Relaxed surfaces of SrZrO3 (Pnma)

Miller indices refer to the conventional cell with roughly a = 5.8 Å, b = 8.2 Å, c = 5.8 Å. A slab's termination, or an adsorbate's site, needn't be the most stable one. Unless it was free, the lattice is the bulk crystal's, which may come from another functional.

A (010) slab (12 O, 4 Sr and 4 Zr atoms), relaxed in r2SCAN:
20
Lattice="5.7944 0 0 0 5.8393 0 0 0 23.609" pbc="T T F"
O 0.54 0.073 7.658
Sr 2.842 5.694 7.929
O 4.077 1.322 9.328
O 4.297 4.322 9.33
Zr 5.774 0.041 9.478
Zr 2.96 2.915 9.986
O 1.565 4.487 10.002
O 1.363 1.544 10.148
O 5.28 5.761 11.746
Sr 2.772 0.12 11.821
Sr 0.125 3.04 11.788
O 3.412 2.842 11.863
O 1.534 4.463 13.461
O 1.332 1.567 13.607
Zr 5.731 5.834 13.623
Zr 2.918 2.961 14.131
O 4.395 1.402 14.279
O 4.615 4.242 14.281
Sr 0.056 2.774 15.68
O 2.358 2.993 15.951

A (010) slab with F added as an adsorbate (1 F, 12 O, 4 Sr and 4 Zr atoms, net moment 1 μB), relaxed in r2SCAN with the first 12 atoms held:
21
Lattice="5.7944 0 0 0 5.8393 0 0 0 23.609" pbc="T T F"
O 0.54 0.073 6.408
Sr 2.842 5.694 6.679
O 4.077 1.322 8.078
O 4.297 4.322 8.08
Zr 5.774 0.041 8.228
Zr 2.96 2.915 8.736
O 1.565 4.487 8.752
O 1.363 1.544 8.898
Sr 0.125 3.04 10.538
O 5.28 5.761 10.496
Sr 2.772 0.12 10.571
O 3.412 2.842 10.613
O 1.562 4.457 12.198
O 1.279 1.618 12.308
Zr 5.72 5.797 12.481
Zr 2.92 2.936 12.672
O 4.217 1.343 12.86
O 4.6 4.107 12.917
Sr 5.773 2.599 14.467
F 0.277 0.201 14.597
O 2.5 2.871 14.762
